Relaxed structures: amorphous La50Pb39Hf11 oxide

A learned potential made each cell by melting and quenching, and DFT then relaxed it at 0 K.

A cell of the glass, with its volume free (Hf5La22O60Pb17), relaxed in r2SCAN+rVV10:
104
Lattice="12.4249 0 0 0 12.4249 0 0 0 12.4249" pbc="T T T"
Pb 3.065 2.922 0.127
O 6.817 8.05 0.149
O 6.095 11.009 0.305
O 11.233 2.602 0.431
Pb 12.353 4.605 0.535
La 6.312 2.678 0.743
O 10.476 5.656 0.831
La 0.591 0.701 0.978
O 8.472 3.493 1.032
Hf 9.565 1.73 1.279
O 2.646 11.995 1.379
O 5.014 6.264 1.529
O 8.896 10.756 1.553
O 10.833 0.156 1.7
O 7.571 0.974 1.734
Pb 8.567 8.15 1.744
Pb 4.955 8.513 1.694
Hf 7.129 11.385 1.981
O 0.785 2.249 2.715
O 0.197 5.061 2.666
O 6.903 9.405 2.736
O 5.949 3.239 2.89
Pb 9.955 4.76 2.906
Pb 2.193 10.485 2.908
Pb 10.967 10.557 2.917
O 8.204 6.366 3.089
O 9.66 2.139 3.298
O 0.485 11.765 3.36
Pb 1.847 3.927 3.53
La 6.117 5.473 3.59
Pb 0.208 7.259 3.602
O 6.784 11.969 3.888
La 7.457 1.868 4.149
La 11.752 1.221 4.247
O 9.454 8.919 4.585
O 3.22 11.252 4.716
O 10.276 11.612 4.783
O 11.32 6.41 5.106
O 1.89 6.832 5.095
Pb 3.744 8.083 5.073
La 7.399 9.961 5.052
O 7.639 4.4 5.201
Pb 3.543 0.858 5.433
O 4.701 6.097 5.384
O 0.083 9.269 5.373
La 9.057 6.73 5.564
O 6.855 7.846 5.578
O 1.139 3.675 5.713
O 1.351 0.894 5.901
Hf 10.637 9.798 6.029
La 1.434 10.95 6.334
La 3.238 4.617 6.449
O 7.692 1.548 6.459
O 11.187 1.921 6.466
La 0.419 7.306 7.001
O 8.825 10.363 7.019
La 9.624 0.284 7.061
Hf 0.59 2.397 7.211
Pb 7.676 3.682 7.247
O 11.606 11.199 7.182
O 10.575 8.199 7.255
O 4.296 8.883 7.322
La 5.919 6.925 7.524
O 3.542 12.195 7.479
Pb 5.337 10.911 7.665
O 2.406 6.105 7.838
O 8.15 6.68 7.776
O 5.402 4.594 7.88
O 2.52 2.94 8.09
O 1.295 9.299 8.144
Pb 10.569 5.091 8.582
O 0.62 0.858 8.713
O 12.309 3.564 8.769
La 9.006 8.59 8.946
O 9.89 0.233 9.362
La 2.756 1.035 9.448
O 12.301 6.439 9.354
La 0.018 10.996 9.427
La 3.163 8.881 9.506
Pb 5.438 3.238 9.692
La 1.776 4.989 9.699
O 6.129 7.938 9.807
O 5.125 10.673 9.848
Pb 7.79 0.287 10.117
O 9.868 3.82 10.258
O 2.28 11.153 10.278
La 11.353 1.955 10.421
O 9.691 6.871 10.429
O 10.867 9.504 10.358
O 2.94 6.864 10.599
O 8.03 10.416 10.561
O 3.743 4.164 10.837
Hf 6.303 9.447 11.139
Pb 11.639 7.542 11.187
O 1.477 2.054 11.359
O 6.484 4.39 11.352
O 11.941 12.184 11.469
La 4.925 6.344 11.594
O 4.498 1.412 11.735
La 8.759 5.14 11.701
O 9.045 0.876 11.867
O 4.35 9.028 11.859
La 9.998 11.108 11.953
La 3.892 11.502 12.009

A cell of the glass, with its volume free (Hf5La22O60Pb17), relaxed in r2SCAN+rVV10:
104
Lattice="12.3249 0 0 0 12.3249 0 0 0 12.3249" pbc="T T T"
Pb 3.55 2.772 0.024
Pb 7.34 4.154 0.438
O 7.475 11.369 0.643
O 12.212 4.187 1.024
Pb 0.277 10.338 0.997
O 10.696 11.597 1.046
Hf 6.92 0.886 1.379
O 11.194 6.718 1.376
La 6.174 9.413 1.412
O 1.377 7.735 1.56
O 8.404 8.67 1.643
O 9.233 4.33 1.69
Pb 0.482 1.491 2.014
O 6.541 2.862 2.17
O 4.009 9.654 2.152
O 5.156 0.457 2.271
Pb 2.277 4.637 2.25
O 1.35 11.755 2.324
Hf 11.003 4.922 2.497
O 8.373 0.766 2.686
La 9.211 10.731 2.673
O 2.207 2.511 2.931
Hf 0.027 7.598 3.009
Pb 3.532 7.698 3.037
O 11.387 9.375 3.05
O 0.615 5.497 3.33
Pb 8.333 7.056 3.334
La 3.404 11.493 3.355
O 5.902 7.593 3.45
O 6.691 10.503 3.498
La 4.53 2.546 3.592
La 8.431 2.97 3.741
O 10.66 3.718 4.042
O 3.721 4.855 3.99
O 10.697 6.615 3.966
Pb 6.539 0.14 4.57
O 1.122 7.959 4.682
Pb 11.75 12.302 4.748
O 8.543 8.577 4.947
O 9.851 11.214 4.922
O 4.15 0.743 5.045
O 6.137 3.265 4.991
La 5.763 5.599 5.106
O 8.117 4.955 5.313
La 6.128 9.111 5.412
O 3.855 10.312 5.359
Pb 2.161 5.773 5.538
La 10.744 8.945 5.586
O 3.885 7.43 5.659
O 8.746 1.745 5.785
La 10.341 5.18 5.949
O 0.279 10.61 5.987
Pb 1.194 2.455 6.28
La 2.184 9.178 6.382
O 6.556 11.18 6.581
O 11.743 0.849 6.87
La 8.793 12.03 6.928
La 7.361 3.058 7.035
O 4.284 5.056 7.022
O 6.282 7.107 7.046
O 11.302 7.049 7.121
O 12.119 3.992 7.168
La 4.31 12.17 7.254
O 10.38 10.522 7.655
O 5.507 1.729 7.846
Hf 4.345 7.004 7.75
O 2.249 7.124 7.893
O 9.236 4.352 8.007
Hf 12.265 11.35 7.979
O 2.382 2.22 8.104
O 2.02 11.411 8.139
O 4.247 9.064 8.222
La 10.75 2.522 8.509
O 8.585 1.366 8.604
La 0.293 5.93 8.68
La 4.159 3.641 8.906
O 0.224 9.5 8.915
La 7.501 5.837 9.062
Pb 10.45 8.651 9.141
O 6.536 3.758 9.37
O 11.928 0.37 9.478
O 5.043 6.306 9.507
Pb 6.138 9.515 9.485
O 5.385 11.591 9.562
La 6.64 1.343 9.919
La 2.405 9.32 9.878
La 1.806 0.909 10.021
O 12.066 3.927 10.051
O 4.125 1.687 10.523
O 11.573 6.974 10.583
O 2.354 7.284 10.9
O 3.177 4.499 11.026
O 8.043 6.478 11.061
O 2.408 11.237 11.133
O 9.945 9.625 11.184
O 4.959 9.315 11.355
Pb 9.525 11.725 11.526
Pb 4.273 6.45 11.569
Pb 4.46 11.571 11.726
Pb 11.502 2.789 11.81
O 7.383 1.955 12.061
O 1.368 1.952 12.15
La 0.718 6.235 12.154
La 9.597 7.605 12.202

A cell of the glass, with its volume free (Hf4La22O58Pb17), relaxed in r2SCAN+rVV10:
101
Lattice="12.3913 0 0 0 12.3913 0 0 0 12.3913" pbc="T T T"
O 10.051 5.316 0.454
O 8.973 2.562 0.668
O 4.839 0.137 0.783
Pb 1.101 5.476 0.807
La 6.611 7.898 0.831
O 2.898 6.815 1.092
La 6.758 1.41 1.239
O 6.848 5.436 1.387
O 8.784 8.667 1.358
O 11.414 9.335 1.355
O 1.342 10.707 1.385
Pb 10.827 3.622 1.516
O 5.612 9.98 1.465
Pb 4.835 4.537 1.754
Pb 9.657 10.857 1.822
La 3.507 11.136 2.223
Hf 0.327 9.736 2.87
O 7.461 0.064 2.999
O 6.091 3.066 2.983
Pb 7.985 4.415 3.114
Pb 9.178 7.541 3.26
O 0.229 7.64 3.3
O 6.897 7.917 3.348
O 11.605 11.474 3.321
La 2.632 6.979 3.423
O 2.319 9.357 3.494
O 2.316 0.162 3.849
O 4.432 5.482 3.756
La 6.867 10.312 3.808
Pb 0.306 0.981 4.033
O 4.781 11.038 4.346
O 9.281 9.283 4.579
Pb 7.866 1.319 4.744
O 7.103 5.058 5.002
O 12.386 9.585 4.988
La 5.11 3.694 5.189
O 1.272 5.953 5.271
La 5.905 7.081 5.291
Hf 12.377 7.553 5.322
O 3.718 7.832 5.439
La 3.747 0.354 5.599
La 10.623 11.078 5.554
O 5.855 1.422 5.659
Pb 2.53 9.695 5.719
O 8.13 11.718 5.757
O 10.6 6.898 5.857
O 3.212 2.601 6.132
O 12.156 0.352 6.203
Pb 0.656 4.009 6.172
O 6.837 9.13 6.281
Pb 9.888 4.876 6.567
La 8.909 8.31 6.843
O 1.165 8.151 6.862
O 5.063 5.504 6.968
Pb 6.415 11.282 7.083
O 8.363 6.157 7.612
La 3.007 6.677 7.558
O 10.502 9.79 7.571
O 2.052 4.362 7.833
O 2.748 0.446 7.895
Pb 6.886 4.457 7.862
O 11.66 4.813 7.904
Pb 9.105 1.417 8.019
Hf 2.894 2.494 8.155
La 0.272 0.221 8.607
O 7.688 12.197 8.709
O 3.56 8.545 8.924
Pb 12.021 8.68 8.852
O 4.492 2.862 9.199
O 10.426 0.256 9.267
La 3.359 10.729 9.267
O 1.338 2.343 9.472
O 0.902 10.47 9.481
O 6.532 5.161 9.849
O 2.721 6.012 9.807
O 8.568 2.521 9.948
La 0.669 4.78 9.873
Pb 6.671 7.517 9.861
La 6.309 1.451 10.069
O 5.084 11.911 10.128
La 8.752 10.798 10.467
O 10.615 9.29 10.683
La 4.411 4.645 10.843
O 0.112 0.388 11.045
La 2.933 7.841 11.289
O 6.878 9.595 11.294
La 10.308 1.475 11.353
O 5.106 6.964 11.434
O 8.191 6.951 11.425
O 0.381 6.726 11.525
O 3.683 10.099 11.567
O 2.218 4.193 11.737
La 8.039 4.537 11.705
O 7.26 12.335 11.751
Pb 1.559 1.944 11.873
O 6.073 3.041 11.86
O 11.951 3.107 11.943
La 12.379 10.676 11.855
Hf 5.527 11.016 11.959
O 10.18 11.66 12.186
La 10.377 7.545 12.269

A cell of the glass, with its volume free (Hf5La20O56Pb16), relaxed in r2SCAN+rVV10:
97
Lattice="12.0336 0 0 0 12.0336 0 0 0 12.0336" pbc="T T T"
Pb 3.587 1.309 0.103
O 1.169 11.028 0.125
O 3.744 8.877 0.165
O 5.728 2.216 0.435
La 6.237 9.286 0.407
La 1.742 4.348 0.532
O 11.137 9.103 0.534
O 8.16 7.693 0.629
O 6.889 4.952 0.68
La 10.123 3.592 0.753
O 10.029 11.611 1.073
O 3.732 5.447 1.158
O 0.719 6.59 1.186
La 7.606 0.659 1.524
La 1.406 8.914 1.701
O 2.945 2.627 1.765
Hf 7.631 6.273 2.124
O 0.095 3.802 2.173
O 5.916 7.582 2.214
La 5.191 3.628 2.336
O 9.427 5.224 2.293
La 9.511 9.327 2.283
O 7.219 10.355 2.34
O 9.386 2.025 2.425
Pb 11.187 0.677 2.993
Pb 4.178 6.566 3.091
Pb 3.33 11.313 3.141
La 11.572 5.956 3.155
O 3.213 8.48 3.166
O 6.621 1.936 3.27
O 11.507 8.324 3.32
O 6.922 4.975 3.522
O 1.308 10.476 3.477
O 8.307 7.714 3.58
La 1.737 2.934 3.884
O 10.046 10.993 4.037
La 8.749 3.445 4.179
O 3.926 3.616 4.335
La 6.288 9.25 4.258
O 2.741 0.902 4.39
O 1.273 5.371 4.717
O 10.638 1.781 5.021
O 4.278 10.396 5.051
Pb 5.785 1.555 5.232
O 10.17 5.143 5.211
La 11.776 9.779 5.169
O 6.816 11.454 5.273
Pb 2.9 8.733 5.397
Pb 8.462 6.648 5.588
O 4.639 7.374 5.751
La 8.956 0.085 5.917
La 3.51 5.151 5.944
O 7.807 2.21 6.006
O 10.178 7.928 6.233
O 1.62 2.668 6.325
O 0.775 11.845 6.432
Pb 2.805 0.673 6.526
La 11.844 6.231 6.572
O 6.952 8.962 6.675
Pb 11.733 1.806 6.914
O 10.51 10.686 7.042
Pb 5.895 10.847 7.261
O 5.344 4.889 7.525
O 2.019 5.917 7.508
O 0.737 8.526 7.505
Pb 7.444 4.044 7.786
La 5.733 7.283 7.931
O 7.934 11.342 8.048
La 9.124 9.052 8.106
Pb 0.258 10.694 8.403
O 7.947 6.986 8.515
Pb 4.459 3.068 8.942
O 11.665 6.148 8.929
Hf 1.806 7.38 8.887
O 3.685 7.923 9.049
Pb 1.351 3.952 9.311
O 6.621 2.388 9.362
Pb 10.227 4.437 9.506
La 8.224 0.445 10.036
O 7.771 4.845 9.997
O 10.383 11.357 10.06
O 9.566 8.195 10.222
O 2.029 5.897 10.41
O 1.143 8.67 10.384
O 5.023 4.452 10.505
Hf 8.145 6.833 10.62
O 6.262 7.665 10.591
Pb 2.838 10.154 10.671
O 2.68 2.822 10.79
O 11.847 3.853 11.072
Hf 6.746 3.561 11.216
La 11.517 7.141 11.227
La 4.241 6.572 11.261
O 9.748 5.615 11.355
O 8.419 2.321 11.623
O 7.061 11.342 11.576
Hf 11.265 10.883 11.769

A cell of the glass, with its volume free (Hf5La22O60Pb17), relaxed in r2SCAN+rVV10:
104
Lattice="12.2969 0 0 0 12.2969 0 0 0 12.2969" pbc="T T T"
O 3.008 3.036 0.032
O 4.81 8.704 0.121
O 5.901 6.076 0.185
O 0.911 8.552 0.228
Pb 11.38 0.763 0.597
Pb 1.24 4.385 0.594
O 2.892 5.942 0.613
La 5.055 10.925 0.594
O 8.702 3.949 1.051
O 9.165 1.081 1.238
La 6.686 1.79 1.379
La 6.855 7.871 1.47
La 2.953 8.153 1.618
Pb 2.887 1.512 1.727
La 4.601 4.787 1.667
La 8.846 10.995 1.674
O 11.541 2.606 1.869
La 11.665 9.059 1.913
Pb 9.92 6.001 1.989
O 9.209 8.824 2.116
O 3.43 10.502 2.124
O 6.575 11.805 2.196
Hf 9.597 2.812 2.45
O 11.208 11.285 2.533
O 1.978 3.448 2.564
O 4.708 2.302 2.669
O 4.775 7.019 2.676
O 8.03 6.442 3.193
O 1.427 8.653 3.27
O 7.674 2.661 3.367
O 11.069 7.414 3.489
O 6.724 9.032 3.551
O 10.098 4.216 3.838
O 10.219 1.413 4.13
La 0.217 2.847 4.111
La 2.215 10.759 4.118
O 5.057 4.726 4.287
Pb 6.289 10.978 4.295
Pb 2.746 5.111 4.367
O 0.617 0.494 4.492
La 9.039 8.323 4.483
Hf 11.035 11.808 4.476
La 7.32 4.748 4.597
O 9.153 10.858 4.558
Pb 4.616 2.262 5.024
La 0.389 7.322 5.05
La 5.147 7.661 4.986
O 4.284 9.861 5.068
O 12.101 10.048 5.052
Pb 8.187 1.299 5.168
O 3.459 0.279 5.428
O 0.384 4.93 5.471
O 2.609 3.149 5.567
O 2.911 7.063 5.696
O 10.301 6.77 6.205
O 8.235 3.347 6.267
O 7.589 8.817 6.367
La 10.511 4.384 6.478
O 6.579 6.248 6.503
O 10.941 11.877 6.582
La 1.515 0.862 6.756
O 2.005 10.511 6.762
O 12.078 2.51 6.852
Pb 4.247 11.025 6.934
Hf 12.209 10.222 7.086
La 8.654 10.722 7.215
O 0.364 8.182 7.306
O 5.042 8.329 7.614
O 10.415 9.382 7.578
O 8.268 0.764 7.776
La 1.458 4.24 7.804
Pb 5.139 4.998 7.876
La 2.776 8.047 7.868
Hf 6.971 7.765 8.007
Hf 10.769 7.382 8.091
Pb 7.671 2.77 8.334
O 11.602 5.508 8.385
O 3.116 5.788 8.435
O 2.308 2.092 8.461
La 10.616 0.905 8.635
O 9.785 3.23 8.671
O 0.221 11.537 8.698
O 8.888 7.241 8.834
O 7.34 9.535 9.084
O 6.27 6.219 9.415
O 9.425 11.307 9.667
O 1.909 8.818 9.922
O 11.354 8.211 10.003
O 0.897 3.822 10.147
Pb 7.315 11.524 10.2
Pb 11.004 4.125 10.384
Pb 1.446 1.726 10.48
O 11.382 1.79 10.684
La 0.177 10.215 10.719
Pb 4.621 2.48 10.825
Pb 0.904 7.061 10.83
La 9.136 8.84 10.807
Pb 4.474 6.984 10.972
La 7.636 5.093 11.392
O 7.467 10.23 12.136
O 4.915 0.798 12.195
O 6.042 3.461 12.187
O 8.504 7.005 12.153
O 10.673 10.129 12.192

A cell of the glass, with its volume free (Hf4La22O58Pb17), relaxed in r2SCAN+rVV10:
101
Lattice="12.2337 0 0 0 12.2337 0 0 0 12.2337" pbc="T T T"
O 8.167 8.61 0.098
O 7.037 11.82 0.181
O 10.656 0.374 0.325
Pb 10.807 2.611 0.358
Pb 1.186 5.241 0.449
La 4.349 6.459 0.418
O 12.212 10.027 0.603
O 3.197 0.013 0.696
Pb 6.289 9.702 0.703
O 10.439 6.217 0.859
La 8.075 6.341 0.917
La 3.296 2.243 1.141
O 5.585 2.716 1.147
O 0.902 2.251 1.219
La 9.713 10.346 1.335
La 0.76 12.1 1.348
O 3.162 4.713 1.477
La 7.566 1.558 1.731
La 1.709 8.633 1.94
O 3.981 8.251 2.032
O 6.057 6.209 2.186
O 0.653 6.44 2.222
O 9.771 2.744 2.27
O 7.285 9.4 2.616
Hf 10.938 6.907 2.7
O 8.868 11.985 2.789
O 10.937 8.863 2.877
O 1.769 10.7 2.982
La 5.112 4.303 3.135
O 9.005 6.353 3.242
O 12.019 0.313 3.529
O 7.258 3.354 3.46
O 2.875 2.015 3.735
Pb 0.612 2.544 3.664
O 6.04 0.403 3.832
La 5.648 7.876 3.771
Pb 9.302 4.174 4.047
Pb 10.049 0.973 4.22
La 3.65 11.548 4.178
O 1.491 8.083 4.314
Pb 1.355 5.88 4.475
O 11.352 6.131 4.536
La 7.478 10.779 4.491
O 4.78 5.963 4.773
La 12.151 10.297 4.8
O 5.062 9.973 5.008
Pb 6.85 1.943 5.169
O 4.982 3.097 5.24
O 9.732 11.249 5.28
O 7.326 8.426 5.637
La 9.267 7.161 5.742
Hf 3.116 2.305 5.841
O 2.064 10.454 5.84
O 1.127 2.182 5.963
Pb 2.886 8.337 5.996
O 10.706 8.97 6.151
O 3.648 0.509 6.327
O 7.882 5.195 6.298
La 5.414 4.971 6.769
O 1.522 6.591 6.892
O 7.56 11.036 7.062
O 11.843 11.45 7.133
Pb 0.083 4.893 7.339
Hf 9.732 10.949 7.306
O 3.429 3.571 7.402
La 5.977 9.261 7.432
Pb 11.852 1.403 7.669
O 10.461 6.268 7.766
Pb 6.008 0.471 7.878
O 4.966 6.999 7.858
La 2.286 11.337 7.935
Pb 8.834 4.284 8.023
Pb 11.735 8.21 8.009
O 9.605 0.265 8.534
O 9.78 9.421 8.592
O 4.637 11.202 8.846
O 1.506 1.073 8.865
O 6.788 4.4 8.853
O 2.321 9.082 8.992
La 2.78 6.657 9.13
O 1.085 4.957 9.34
O 7.222 8.753 9.331
La 2.576 3.131 9.509
La 6.351 6.595 9.789
O 6.56 1.027 9.955
O 4.009 4.981 10.212
Hf 8.964 8.671 10.343
O 8.7 6.623 10.521
O 11.012 8.135 10.591
La 8.754 0.422 10.703
O 4.575 7.865 10.708
Pb 11.815 10.261 10.68
Pb 10.834 5.937 10.766
O 4.021 2.037 11.017
La 6.141 3.282 10.994
Pb 2.995 9.294 11.058
O 9.612 10.466 11.17
La 4.867 12.138 11.169
O 6.392 5.479 11.825
O 8.236 2.424 11.855
O 2.095 7.298 11.883
